Relaxed structures from a DFT study of interstitial O near the interface of amorphous Al2O3 on amorphous InGa3Zn2O8

They can include metastable forms and reference structures, such as a clean host or a free molecule. Learned potentials proposed many of the starting structures, and made any amorphous part.

A periodic cell (Al52Ga30In10O159Zn20), relaxed in HSE06:
271
Lattice="11 0 0 0 11 0 0 0 25.3497" pbc="T T T"
Ga 8.34 3.926 0.265
O 7.842 9.342 0.26
O 0.26 9.897 0.277
In 2.533 3.892 0.372
Zn 7.546 0.312 0.621
Zn 3.56 0.725 0.705
O 5.645 7.169 0.801
Ga 5.539 5.225 0.934
Ga 3.362 7.3 1.015
Ga 9.568 9.084 0.951
O 3.676 5.449 1.127
O 8.931 5.487 1.149
O 5.798 3.186 1.175
O 1.471 7.724 1.217
In 10.957 6.184 1.26
O 8.998 2.848 1.615
O 0.352 0.999 1.737
O 2.964 2.335 1.692
Zn 10.95 2.888 1.671
O 3.268 10.14 1.745
Zn 1.426 9.706 1.89
O 6.307 0.367 2.148
O 8.987 10.546 2.136
O 9.861 7.792 2.348
O 0.713 4.5 2.372
Ga 6.056 2.101 2.598
O 3.902 7.822 2.745
O 5.989 5.486 2.784
Zn 8.29 6.406 2.788
Ga 10.286 0.393 3.13
O 7.244 8 3.129
Ga 5.601 7.279 3.24
Zn 8.705 3.654 3.303
In 7.282 10.017 3.44
Ga 2.827 2.041 3.473
Ga 3.836 9.899 3.455
O 0.367 9.85 3.597
O 7.277 2.44 3.942
O 4.662 2.541 3.853
Zn 4.773 4.579 3.913
O 0.96 6.749 3.926
Ga 10.713 8.09 3.971
O 2.852 0.376 4.138
Ga 1.258 4.841 4.097
O 10.005 1.84 4.283
O 8.703 5.232 4.313
Zn 2.821 7.147 4.323
O 5.414 9.798 4.372
O 1.753 2.97 4.588
O 3.104 5.212 4.678
O 8.611 10.673 4.942
O 2.957 8.942 5.015
O 5.113 7.231 5.098
Zn 1.591 10.35 5.12
Ga 8.306 1.514 5.213
Ga 5.487 2.46 5.557
O 5.907 4.265 5.625
O 10.039 8.032 5.648
O 0.528 4.709 5.84
Zn 10.708 2.917 5.869
Ga 4.628 8.864 5.939
O 6.652 1.175 6.137
In 7.808 4.981 6.21
Zn 4.814 5.891 6.394
O 8.762 2.858 6.493
In 2.447 3.872 6.524
Zn 10.75 6.346 6.599
O 4.051 2.448 6.734
In 9.109 9.579 6.697
O 0.586 10.309 6.712
O 4.547 10.447 6.979
O 7.094 9.178 7.23
Ga 6.313 10.822 7.383
O 0.964 2.485 7.455
O 9.185 5.732 7.471
O 1.32 7.077 7.505
O 6.312 6.028 7.639
O 3.644 5.103 7.726
Zn 1.503 0.618 7.773
O 4.23 8.05 7.755
Ga 0.855 8.771 7.798
O 8.858 0.266 8.077
Ga 4.445 1.922 8.443
In 8.038 2.218 8.47
O 10.11 8.882 8.49
Ga 3.869 9.782 8.644
O 6.124 1.165 8.707
Zn 2.889 6.716 8.693
In 6.18 7.827 8.772
O 3.154 0.736 8.883
Ga 5.437 4.84 8.916
O 2.053 9.518 8.926
O 7.114 3.995 9.036
Ga 0.369 2.751 9.223
Zn 8.775 5.132 9.236
O 9.642 3.217 9.524
O 4.487 3.305 9.642
O 5.476 9.697 9.625
O 0.263 0.88 9.701
O 1.614 3.967 9.835
Ga 9.605 10.934 9.775
Ga 9.498 7.918 9.927
O 4.857 6.302 9.951
O 7.784 7.31 9.967
Zn 1.938 0.053 10.368
O 10.073 6.244 10.359
Zn 6.295 0.24 10.565
O 8.225 0.998 10.56
O 2.13 6.924 10.646
Ga 3.087 3.358 10.822
O 9.801 9.481 10.995
In 0.747 5.424 11.168
O 2.976 9.812 11.367
O 2.451 1.77 11.529
In 9.145 2.58 11.659
Zn 7.843 6.31 11.744
Ga 4.436 6.368 11.753
Ga 2.206 8.286 11.921
O 10.99 3.537 11.985
O 3.564 4.668 12.042
O 5.329 1.029 12.066
O 8.227 4.45 12.14
O 6.079 6.912 12.397
Zn 3.69 0.162 12.543
O 10.314 1.107 12.837
Ga 1.095 1.571 12.822
Ga 9.863 9.098 12.847
O 3.506 7.46 12.986
O 8.502 7.849 12.951
O 0.637 8.32 13.009
O 0.616 5.645 13.284
Ga 6.197 1.87 13.409
O 1.985 0.097 13.53
Ga 6.744 8.245 13.526
O 8.04 2.106 13.609
O 6.012 3.679 13.67
Al 0.076 4.048 13.703
Zn 4.134 4.143 13.776
Al 7.846 4.084 13.826
O 6.577 10.038 13.773
O 1.318 2.862 14.079
Al 0.706 7.048 14.289
O 9.736 10.032 14.425
Ga 9.466 0.95 14.582
O 9.562 3.999 14.593
O 7.534 5.609 14.769
Al 3.756 7.49 14.824
O 4.234 5.703 15.028
O 5.541 1.368 15.116
O 5.788 7.613 15.077
O 3.375 9.295 15.082
Al 2.029 10.486 15.153
O 2.109 6.773 15.261
O 10.341 7.29 15.34
Al 6.505 10.85 15.305
O 3.335 3.428 15.51
Al 5.918 5.782 15.603
Al 8.768 6.514 15.758
O 8.097 0.373 15.905
O 10.579 1.895 15.897
Al 1.494 2.513 15.854
Al 2.587 5.122 15.89
Al 9.979 9.01 15.934
O 0.704 9.674 16.043
O 2.342 0.962 16.054
O 0.892 4.276 16.107
O 8.293 8.251 16.074
Al 4.837 2.698 16.179
Al 9.897 3.566 16.39
O 5.884 4.124 16.471
O 5.759 9.817 16.491
Al 6.613 8.227 16.704
Al 4.098 9.368 16.711
O 8.184 2.86 16.948
O 9.063 5.173 16.911
O 4.107 7.658 17.003
O 6.795 6.38 17.12
Al 7.406 4.404 17.352
Al 8.071 1.204 17.475
O 2.715 5.316 17.627
O 4.418 1.948 17.677
O 2.968 10.203 17.653
O 1.642 2.536 17.808
Al 1.202 9.639 17.775
Al 2.785 1.034 17.931
Al 2.943 6.992 18.148
O 10.278 9.131 18.112
O 10.407 3.47 18.217
Al 1.25 4.357 18.226
O 1.489 7.978 18.224
O 6.644 0.609 18.329
O 6.88 8.538 18.425
O 9.445 0.804 18.515
O 0.205 5.769 18.514
O 0.989 0.209 18.604
Al 0.019 1.807 18.559
Al 9.566 5.098 18.914
Al 7.324 6.842 18.885
Al 10.843 7.454 18.938
O 9.072 6.903 19.039
O 7.638 4.787 19.061
Al 5.249 1.561 19.238
Al 6.47 10.077 19.363
Al 9.525 10.225 19.366
O 3.516 0.933 19.673
O 3.492 6.84 19.797
O 4.863 9.348 19.755
O 5.96 6.38 19.92
O 1.925 4.279 20.034
O 6.08 2.933 20.114
O 8.027 9.917 20.228
O 0.557 1.892 20.268
Al 1.056 0.141 20.488
Al 6.23 4.712 20.484
O 5.849 0.492 20.638
O 9.912 4.826 20.64
Al 4.982 7.764 20.633
O 2.196 9.746 20.605
O 0.281 7.504 20.668
Al 3.867 10.482 20.688
Al 2.998 5.493 20.795
O 10.506 10.325 20.789
Al 1.383 3.065 21.214
O 4.438 4.613 21.366
Al 6.77 1.879 21.473
Al 0.15 5.856 21.529
Al 1.82 8.16 21.539
O 6.4 8.205 21.652
O 8.432 2.64 21.892
O 1.886 6.255 21.94
O 3.684 8.17 21.914
Al 7.691 9.284 21.852
O 7.256 5.009 21.987
Al 8.963 4.375 22.078
O 2.76 2.468 22.231
O 1.071 0.402 22.276
O 0.491 3.995 22.387
O 7.727 0.604 22.481
O 3.938 10.929 22.489
Al 4.232 3.388 22.632
Al 10.682 10.198 22.611
O 9.211 8.995 22.724
O 5.742 2.484 22.819
O 9.854 5.983 22.811
Al 2.526 0.86 23.035
O 0.89 8.837 23.045
O 6.963 10.531 23.01
Al 6.617 5.8 23.431
Al 8.787 1.801 23.491
Al 4.224 7.806 23.515
O 5.004 6.29 23.559
Al 9.315 7.443 23.593
Al 5.261 10.7 23.626
O 10.091 0.597 23.919
O 9.351 3.646 23.977
Al 0.114 3.991 24.067
O 7.633 7.118 24.061
O 5.34 9.05 24.218
O 4.107 3.454 24.396
O 2.157 0.564 24.694
Al 5.78 2.584 24.729
O 2.896 7.958 24.656
O 7.586 1.938 24.84
O 6.718 4.594 24.81
Al 1.094 8.389 24.788
O 5.145 0.864 24.912
O 0.961 5.186 25.017
O 10.33 7.692 25.012
O 0.637 2.638 25.087
Al 6.626 8.179 25.103
Al 0.452 0.769 25.228

A periodic cell (Al52Ga30In10O159Zn20), relaxed in HSE06:
271
Lattice="11 0 0 0 11 0 0 0 25.3497" pbc="T T T"
O 7.888 9.351 0.223
Ga 8.41 4.07 0.283
O 0.305 9.887 0.306
In 2.591 3.892 0.403
Zn 7.548 0.287 0.742
Zn 3.601 0.677 0.659
O 5.638 7.201 0.734
Ga 9.601 9.084 0.941
Ga 5.567 5.244 0.96
Ga 3.465 7.338 0.975
O 3.715 5.47 1.12
O 5.796 3.178 1.197
O 8.965 5.581 1.229
O 1.539 7.712 1.174
In 0.013 6.201 1.265
O 8.979 2.922 1.61
O 0.336 0.997 1.744
O 2.976 2.297 1.667
Zn 10.932 2.882 1.655
O 3.295 10.129 1.747
Zn 1.458 9.678 1.907
O 6.275 0.349 2.211
O 8.981 10.547 2.156
O 9.911 7.831 2.349
O 0.733 4.481 2.362
Ga 6.058 2.102 2.619
O 3.941 7.823 2.747
O 6 5.511 2.796
Zn 8.348 6.458 2.861
Ga 10.295 0.39 3.148
O 7.256 8.016 3.135
Zn 8.688 3.691 3.312
Ga 5.622 7.29 3.308
Ga 2.835 2.028 3.455
Ga 3.861 9.89 3.458
In 7.289 10.019 3.502
O 0.394 9.859 3.607
O 7.291 2.445 3.944
O 4.661 2.549 3.856
Zn 4.784 4.583 3.92
O 0.962 6.738 3.888
Ga 10.741 8.104 3.985
O 2.883 0.369 4.14
Ga 1.266 4.824 4.088
O 10.006 1.842 4.294
Zn 2.82 7.14 4.29
O 8.696 5.244 4.362
O 5.421 9.762 4.403
O 1.77 2.96 4.577
O 3.107 5.213 4.671
O 2.956 8.925 5.008
O 8.634 10.676 4.968
O 5.125 7.215 5.135
Zn 1.619 10.36 5.133
Ga 8.307 1.519 5.223
Ga 5.473 2.45 5.568
O 5.899 4.253 5.635
O 10.039 8.024 5.646
O 0.526 4.698 5.827
Zn 10.692 2.917 5.881
Ga 4.607 8.844 5.964
O 6.637 1.15 6.112
In 7.792 4.973 6.253
Zn 4.793 5.867 6.413
O 8.75 2.846 6.517
In 2.437 3.857 6.522
Zn 10.742 6.331 6.601
O 4.038 2.435 6.739
In 9.114 9.57 6.721
O 0.586 10.295 6.706
O 4.53 10.434 6.987
O 7.09 9.173 7.231
Ga 6.298 10.812 7.376
O 0.952 2.475 7.458
O 9.191 5.717 7.494
O 1.331 7.06 7.478
O 6.299 6.017 7.65
O 3.624 5.082 7.738
Zn 1.485 0.602 7.784
O 4.217 8.038 7.77
Ga 0.857 8.749 7.785
O 8.862 0.251 8.107
Ga 4.435 1.913 8.448
In 8.036 2.206 8.499
O 10.116 8.829 8.473
O 6.117 1.159 8.696
Zn 2.868 6.694 8.709
Ga 3.857 9.773 8.66
In 6.171 7.822 8.777
O 3.145 0.725 8.882
Ga 5.432 4.829 8.935
O 2.038 9.51 8.92
O 7.112 3.99 9.032
Ga 0.363 2.741 9.228
Zn 8.777 5.121 9.26
O 9.642 3.215 9.546
O 4.48 3.292 9.65
O 5.474 9.694 9.623
O 0.255 0.874 9.711
Ga 9.588 10.953 9.817
O 1.594 3.955 9.855
Ga 9.492 7.906 9.923
O 4.849 6.294 9.957
O 7.773 7.31 9.969
Zn 1.933 0.039 10.368
O 10.054 6.237 10.39
Zn 6.286 0.237 10.563
O 8.206 1.022 10.574
O 2.104 6.905 10.643
Ga 3.072 3.341 10.827
O 9.776 9.475 10.991
In 0.722 5.398 11.207
O 2.988 9.787 11.34
O 2.436 1.744 11.509
In 9.149 2.607 11.689
Zn 7.827 6.313 11.742
Ga 4.421 6.363 11.758
Ga 2.192 8.276 11.905
O 3.555 4.66 12.034
O 5.315 1.016 12.062
O 10.966 3.557 12.069
O 8.162 4.448 12.132
O 6.061 6.91 12.403
Zn 3.679 0.139 12.537
O 10.286 1.061 12.808
Ga 1.065 1.529 12.79
Ga 9.844 9.097 12.845
O 3.486 7.457 12.985
O 8.488 7.84 12.963
O 0.62 8.326 12.993
O 0.662 5.65 13.302
Ga 6.187 1.853 13.405
O 1.965 0.048 13.5
Ga 6.728 8.233 13.539
O 8.027 2.105 13.611
O 5.982 3.657 13.696
Al 0.138 4.068 13.841
Zn 4.106 4.135 13.767
Al 7.814 4.088 13.826
O 6.552 10.023 13.783
O 1.356 2.793 14.028
Al 0.711 7.067 14.281
O 9.697 10.023 14.428
Ga 9.436 0.944 14.568
O 9.52 4.04 14.586
O 7.489 5.602 14.79
Al 3.746 7.497 14.826
O 4.202 5.701 15.018
O 5.512 1.347 15.102
O 5.773 7.602 15.091
O 3.389 9.302 15.084
Al 2.018 10.466 15.134
O 2.098 6.814 15.278
O 10.332 7.284 15.32
Al 6.476 10.834 15.314
O 3.301 3.433 15.496
Al 5.875 5.777 15.624
Al 8.776 6.487 15.717
Al 1.474 2.518 15.802
O 8.064 0.38 15.9
O 10.544 1.923 15.853
O 0.83 4.302 15.853
Al 2.535 5.13 15.851
Al 9.957 8.995 15.927
O 2.277 0.955 16.029
O 0.687 9.65 16.016
Al 4.809 2.698 16.134
O 8.279 8.208 16.082
Al 9.844 3.577 16.37
O 5.843 4.115 16.483
O 5.759 9.795 16.519
Al 6.605 8.197 16.723
Al 4.09 9.354 16.73
O 8.152 2.882 16.948
O 9.034 5.191 16.928
O 4.092 7.64 16.996
O 6.726 6.356 17.174
Al 7.366 4.424 17.361
Al 8.037 1.221 17.464
O 4.343 1.918 17.599
O 2.64 5.297 17.597
O 2.926 10.201 17.612
Al 1.18 9.632 17.747
O 1.607 2.584 17.752
Al 2.716 1.026 17.878
Al 2.925 6.972 18.132
O 10.267 9.132 18.094
O 10.401 3.493 18.189
O 1.478 7.97 18.204
O 6.602 0.633 18.315
Al 1.269 4.345 18.346
O 9.453 0.823 18.438
O 6.905 8.518 18.445
Al 10.996 1.826 18.535
O 0.969 0.227 18.564
O 0.211 5.753 18.573
Al 9.555 5.076 18.942
Al 7.332 6.83 18.921
Al 10.834 7.46 18.922
Al 5.15 1.555 19.136
O 7.597 4.774 19.087
O 9.079 6.879 19.063
Al 6.444 10.049 19.334
Al 9.548 10.28 19.33
O 3.434 0.945 19.627
O 4.785 9.339 19.599
O 3.554 6.793 19.753
O 5.887 2.929 20.069
O 1.963 4.268 20.081
O 6.06 6.439 20.098
O 0.577 1.924 20.236
O 8.035 10.063 20.167
Al 1.09 0.178 20.457
Al 6.252 4.693 20.521
O 5.699 0.423 20.559
O 0.305 7.555 20.631
Al 4.993 7.837 20.604
O 2.207 9.768 20.593
Al 3.888 10.496 20.64
O 9.921 4.767 20.661
Al 3.043 5.505 20.82
O 10.536 10.35 20.755
O 8.281 1.939 21.066
Al 6.533 1.779 21.344
Al 1.37 3.06 21.264
O 4.466 4.634 21.425
Al 0.163 5.909 21.461
Al 1.837 8.182 21.514
O 6.321 8.619 21.579
Al 7.7 9.579 21.836
O 1.893 6.282 21.904
O 3.692 8.193 21.869
O 7.319 4.875 22.032
Al 9.098 4.438 22.23
O 1.096 0.426 22.259
O 2.773 2.47 22.259
O 8.779 2.524 22.295
O 0.474 4.011 22.421
O 4.011 10.947 22.471
Al 4.25 3.38 22.647
Al 10.732 10.184 22.568
O 9.883 6.145 22.677
O 9.183 9.082 22.683
O 7.199 0.096 22.822
O 5.78 2.466 22.796
Al 2.57 0.83 23.03
O 0.914 8.84 23.028
Al 6.673 5.764 23.439
Al 8.526 1.223 23.529
O 5.113 6.411 23.458
Al 9.338 7.527 23.543
Al 4.311 7.922 23.467
Al 5.469 10.802 23.511
O 10.049 0.397 23.908
O 7.68 7.114 24.025
Al 0.133 3.979 24.111
O 9.376 4.055 24.062
O 5.48 9.149 24.137
O 4.164 3.466 24.403
O 2.982 8.036 24.627
O 2.16 0.549 24.685
Al 5.819 2.582 24.77
Al 1.147 8.4 24.776
O 5.181 0.869 24.879
O 7.608 1.855 24.881
O 6.722 4.602 24.852
O 1.038 5.145 25.047
O 10.363 7.711 24.98
O 0.547 2.571 25.066
Al 6.669 8.187 25.053
Al 0.455 0.735 25.234

A periodic cell (Al52Ga30In10O159Zn20, charge -1, net moment 1 μB), relaxed in HSE06:
271
Lattice="11 0 0 0 11 0 0 0 25.3497" pbc="T T T"
Al 0.446 0.824 0.089
Ga 8.267 3.872 0.23
O 7.902 9.383 0.268
O 0.315 9.913 0.317
In 2.502 3.93 0.416
Zn 7.965 0.523 0.695
Zn 3.519 0.698 0.657
O 5.581 7.269 0.7
Ga 5.524 5.289 0.928
Ga 9.614 9.097 0.915
Ga 3.458 7.375 0.965
O 8.955 5.422 1.131
O 3.673 5.507 1.115
O 5.758 3.242 1.19
In 10.967 6.197 1.189
O 1.523 7.709 1.157
O 8.917 2.812 1.648
O 3.006 2.333 1.669
Zn 10.864 2.925 1.713
O 3.28 10.141 1.754
O 0.468 1.074 1.919
Zn 1.461 9.604 1.917
O 6.487 0.428 2.065
O 9.107 10.508 2.213
O 0.745 4.52 2.337
O 9.899 7.769 2.314
Ga 6.064 2.105 2.563
Zn 8.305 6.409 2.728
O 5.989 5.55 2.763
O 3.932 7.843 2.759
O 7.271 8.008 3.084
Ga 10.368 0.372 3.227
Zn 8.618 3.685 3.3
Ga 5.627 7.324 3.306
Ga 2.818 2.015 3.434
In 7.326 10.032 3.376
Ga 3.858 9.898 3.46
O 0.427 9.801 3.634
O 4.666 2.532 3.827
Zn 4.782 4.569 3.861
O 0.974 6.75 3.937
O 7.244 2.439 3.982
Ga 10.704 8.065 3.964
Ga 1.279 4.845 4.072
O 2.883 0.372 4.163
O 8.677 5.255 4.303
Zn 2.826 7.159 4.304
O 5.46 9.797 4.334
O 10.014 1.82 4.356
O 1.783 2.985 4.557
O 3.132 5.232 4.661
O 3.012 8.931 5.034
O 8.6 10.663 4.96
O 5.193 7.246 5.145
Ga 8.305 1.505 5.236
Zn 1.643 10.324 5.151
Ga 5.513 2.459 5.52
O 5.899 4.28 5.596
O 10.01 8.006 5.634
O 0.535 4.706 5.817
Zn 10.681 2.942 5.893
Ga 4.686 8.874 5.949
O 6.658 1.181 6.171
In 7.789 4.997 6.209
Zn 4.795 5.87 6.385
O 8.742 2.873 6.517
In 2.456 3.856 6.494
Zn 10.746 6.334 6.588
O 4.072 2.457 6.711
In 9.088 9.553 6.694
O 0.574 10.294 6.703
O 4.571 10.448 6.978
O 7.071 9.158 7.223
Ga 6.334 10.825 7.42
O 0.961 2.489 7.452
O 9.181 5.723 7.47
O 1.31 7.072 7.494
O 6.292 6.011 7.647
O 3.619 5.099 7.72
Zn 1.471 0.61 7.772
O 4.222 8.051 7.772
Ga 0.841 8.761 7.798
O 8.809 0.245 8.098
Ga 4.436 1.924 8.421
In 8.027 2.229 8.492
O 10.095 8.858 8.48
Ga 3.864 9.782 8.636
O 6.113 1.18 8.727
Zn 2.867 6.705 8.699
In 6.16 7.818 8.779
O 3.145 0.732 8.851
Ga 5.425 4.834 8.931
O 2.042 9.52 8.912
O 7.106 4.001 9.068
Ga 0.364 2.747 9.221
Zn 8.767 5.134 9.242
O 9.645 3.223 9.54
O 4.46 3.301 9.631
O 5.483 9.713 9.61
O 0.25 0.87 9.68
Ga 9.58 10.949 9.797
O 1.589 3.958 9.866
Ga 9.483 7.919 9.932
O 4.848 6.296 9.964
O 7.767 7.315 9.97
Zn 1.944 0.049 10.352
O 10.05 6.244 10.374
Zn 6.29 0.255 10.572
O 8.218 1.028 10.576
O 2.096 6.905 10.639
Ga 3.071 3.343 10.831
O 9.772 9.483 10.998
In 0.709 5.402 11.211
O 2.989 9.788 11.332
O 2.433 1.736 11.498
In 9.161 2.605 11.697
Zn 7.829 6.314 11.747
Ga 4.432 6.359 11.769
Ga 2.197 8.275 11.9
O 3.576 4.649 12.042
O 5.326 1.015 12.082
O 10.961 3.569 12.084
O 8.171 4.452 12.139
O 6.069 6.913 12.416
Zn 3.702 0.116 12.54
O 10.307 1.049 12.817
Ga 1.088 1.505 12.807
Ga 9.851 9.105 12.861
O 3.494 7.463 12.983
O 8.495 7.843 12.965
O 0.624 8.327 12.985
O 0.676 5.656 13.303
Ga 6.202 1.84 13.433
O 2.005 0.037 13.514
O 8.045 2.097 13.616
Ga 6.742 8.23 13.565
O 6.002 3.646 13.699
Zn 4.131 4.124 13.779
Al 7.823 4.09 13.832
O 6.561 10.026 13.795
Al 0.16 4.072 13.861
O 1.385 2.791 14.017
Al 0.725 7.077 14.282
O 9.707 10.015 14.453
Ga 9.45 0.932 14.583
O 9.528 4.042 14.593
O 7.492 5.601 14.799
Al 3.769 7.507 14.832
O 4.215 5.704 15.013
O 5.524 1.346 15.134
O 5.785 7.604 15.11
O 3.455 9.307 15.097
Al 2.086 10.468 15.158
O 2.116 6.828 15.275
O 10.349 7.275 15.324
Al 6.487 10.825 15.335
O 3.325 3.435 15.511
Al 5.881 5.793 15.645
Al 8.792 6.48 15.715
O 10.563 1.927 15.849
Al 1.51 2.529 15.796
O 0.855 4.312 15.817
Al 2.553 5.141 15.844
O 8.07 0.386 15.906
O 2.334 0.977 16.02
Al 9.984 8.985 15.967
O 0.737 9.632 15.982
O 8.293 8.194 16.074
Al 4.818 2.693 16.181
Al 9.824 3.56 16.373
O 5.842 4.127 16.497
O 5.797 9.776 16.54
Al 6.657 8.205 16.772
Al 4.136 9.336 16.772
O 9.029 5.184 16.93
O 8.14 2.878 16.952
O 4.081 7.621 17.008
O 6.727 6.367 17.196
Al 7.364 4.428 17.374
Al 8.009 1.214 17.481
O 2.631 5.298 17.59
O 2.936 10.202 17.577
O 4.378 1.939 17.671
O 1.621 2.594 17.733
Al 1.2 9.624 17.715
Al 2.748 1.03 17.885
O 10.232 9.122 17.979
Al 2.896 6.971 18.129
O 10.404 3.482 18.174
O 1.447 7.968 18.214
Al 1.26 4.339 18.33
O 6.614 0.612 18.35
O 9.465 0.835 18.404
O 0.993 0.233 18.483
Al 0.011 1.812 18.49
O 0.196 5.738 18.546
O 6.964 8.521 18.499
Al 9.55 5.067 18.942
Al 10.827 7.433 18.948
Al 7.329 6.813 18.966
O 7.596 4.78 19.095
O 9.079 6.869 19.086
Al 5.224 1.534 19.21
Al 9.536 10.267 19.241
O 4.734 9.333 19.521
Al 6.453 9.977 19.526
O 3.387 0.928 19.653
O 3.494 6.79 19.757
O 1.934 4.244 20.058
O 6.002 6.41 20.082
O 0.558 1.875 20.2
O 6.034 2.869 20.164
O 8.103 10.245 20.218
Al 1.163 0.129 20.368
Al 4.962 7.838 20.546
O 2.228 9.68 20.514
O 10.653 10.18 20.545
O 5.678 0.42 20.593
Al 6.194 4.659 20.55
Al 3.882 10.47 20.642
O 9.877 4.718 20.667
O 0.286 7.44 20.663
Al 3.007 5.481 20.808
Al 1.365 3.005 21.221
O 6.385 8.749 21.293
O 4.418 4.584 21.376
Al 1.846 8.122 21.482
Al 6.635 1.72 21.572
Al 0.139 5.799 21.554
O 3.714 8.196 21.845
O 1.899 6.238 21.936
Al 7.715 9.705 21.881
O 8.242 2.494 21.978
O 7.244 4.964 22.032
Al 8.903 4.251 22.102
O 1.126 0.311 22.163
O 2.719 2.429 22.255
Al 10.711 10.069 22.336
O 0.512 3.975 22.39
O 3.94 10.901 22.478
O 9.179 8.963 22.586
O 7 0.154 22.744
Al 4.155 3.384 22.651
O 5.616 2.455 22.837
O 9.852 5.967 22.808
O 9.717 0.476 22.876
Al 2.509 0.79 23.026
O 0.898 8.792 22.978
Al 6.626 5.833 23.444
O 5.054 6.434 23.401
Al 9.316 7.464 23.518
Al 4.283 7.954 23.465
Al 5.402 10.85 23.515
Al 8.75 1.77 23.58
O 9.352 3.639 23.929
O 7.636 7.178 24.011
Al 0.111 3.999 24.07
O 5.495 9.162 24.066
O 4.065 3.544 24.407
O 2.966 8.105 24.624
O 2.065 0.587 24.686
Al 1.127 8.432 24.744
O 7.456 2.139 24.815
Al 5.67 2.593 24.75
O 5.06 0.894 24.884
O 6.687 4.721 24.851
O 9.693 0.911 24.96
O 0.967 5.234 24.962
O 10.344 7.738 24.952
Al 6.668 8.271 25.066
O 0.657 2.706 25.17
